Relaxed crystal structures

MgZr4N5 (I4/m), relaxed in r2SCAN+rVV10:
{"group": "I4/m", "cell": {"a": 7.185, "c": 4.528}, "sites": [["Mg", "2a", 0, 0, 0], ["Zr", "8h", 0.2017, 0.3959, 0], ["N", "2b", 0, 0, 0.5], ["N", "8h", 0.0961, 0.7028, 0]]}

Zr2GaSb3 (P-4m2), relaxed in r2SCAN+rVV10:
{"group": "P-4m2", "cell": {"a": 3.913, "c": 8.749}, "sites": [["Zr", "2g", 0, 0.5, 0.2606], ["Ga", "1a", 0, 0, 0], ["Sb", "1b", 0.5, 0.5, 0], ["Sb", "2g", 0, 0.5, 0.6145]]}

Zr5In4Al (P4/mmm), relaxed in r2SCAN+rVV10:
{"group": "P4/mmm", "cell": {"a": 3.11, "c": 21.907}, "sites": [["Zr", "1a", 0, 0, 0], ["Zr", "2g", 0, 0, 0.2025], ["Zr", "2g", 0, 0, 0.4095], ["In", "2h", 0.5, 0.5, 0.1015], ["In", "2h", 0.5, 0.5, 0.3051], ["Al", "1d", 0.5, 0.5, 0.5]]}

Zr3TaSi2 (Fmm2), relaxed in r2SCAN+rVV10:
{"group": "Fmm2", "cell": {"a": 5.228, "b": 9.029, "c": 9.266}, "sites": [["Zr", "4a", 0, 0, 0], ["Zr", "8c", 0, 0.158, 0.3433], ["Ta", "4a", 0, 0, 0.6844], ["Si", "8b", 0.25, 0.25, 0.0958]]}

ZrPdCu (I4mm), relaxed in r2SCAN+rVV10:
{"group": "I4mm", "cell": {"a": 3.401, "c": 8.361}, "sites": [["Zr", "2a", 0, 0, 0], ["Pd", "2a", 0, 0, 0.332], ["Cu", "2a", 0, 0, 0.6683]]}

HfZrAu2Ga2 (P-6m2), relaxed in r2SCAN+rVV10:
{"group": "P-6m2", "cell": {"a": 4.31, "c": 6.761}, "sites": [["Hf", "1a", 0, 0, 0], ["Zr", "1b", 0, 0, 0.5], ["Au", "2h", "1/3", "2/3", 0.2091], ["Ga", "2i", "2/3", "1/3", 0.2889]]}

HfZr3Si2 (Fmm2), relaxed in r2SCAN+rVV10:
{"group": "Fmm2", "cell": {"a": 5.252, "b": 9.303, "c": 9.354}, "sites": [["Zr", "4a", 0, 0, 0], ["Zr", "8c", 0, 0.1568, 0.3423], ["Hf", "4a", 0, 0, 0.6847], ["Si", "8b", 0.25, 0.25, 0.0928]]}

ZrPdCu (P4/nmm), relaxed in r2SCAN+rVV10:
{"group": "P4/nmm", "origin": 2, "cell": {"a": 3.413, "c": 8.328}, "sites": [["Cu", "2c", 0.25, 0.25, 0.073], ["Zr", "2c", 0.25, 0.25, 0.7527], ["Pd", "2c", 0.25, 0.25, 0.4046]]}
